Relaxed surfaces of Sn4AsP3 (R-3)

Miller indices refer to the conventional cell with roughly a = 8.9 Å, c = 19.6 Å. A slab's termination, or an adsorbate's site, needn't be the most stable one. Unless it was free, the lattice is the bulk crystal's, which may come from another functional.

A (0001) slab (4 As, 12 P and 16 Sn atoms), relaxed in r2SCAN+rVV10:
32
Lattice="8.7587 0 0 -4.3794 7.5853 0 0 0 24.7388" pbc="T T F"
Sn 0.07 2.652 7.122
Sn -2.118 6.198 7.122
Sn 2.047 6.32 7.122
Sn 4.379 2.528 7.152
As 0 0 7.744
P 5.27 0.531 8.645
P 2.204 2.756 8.645
P 5.664 4.298 8.645
P -1.284 3.281 9.308
P 2.18 4.833 9.308
P -0.896 7.057 9.308
As 0 0 10.168
Sn 2.313 1.261 10.836
Sn 6.51 1.373 10.836
Sn 4.315 4.952 10.836
Sn 0 5.057 10.778
Sn 4.444 0.105 13.903
Sn 2.248 3.684 13.903
Sn 6.446 3.796 13.903
Sn 0 0 13.96
As 0 5.057 14.571
P 6.579 0.224 15.431
P 1.284 1.776 15.431
P 5.275 5.586 15.431
P 3.095 0.758 16.094
P 6.555 2.301 16.094
P 3.489 4.526 16.094
As 0 5.057 16.995
Sn -0.07 2.405 17.617
Sn 4.379 2.528 17.586
Sn 2.332 6.322 17.617
Sn -2.262 6.444 17.617
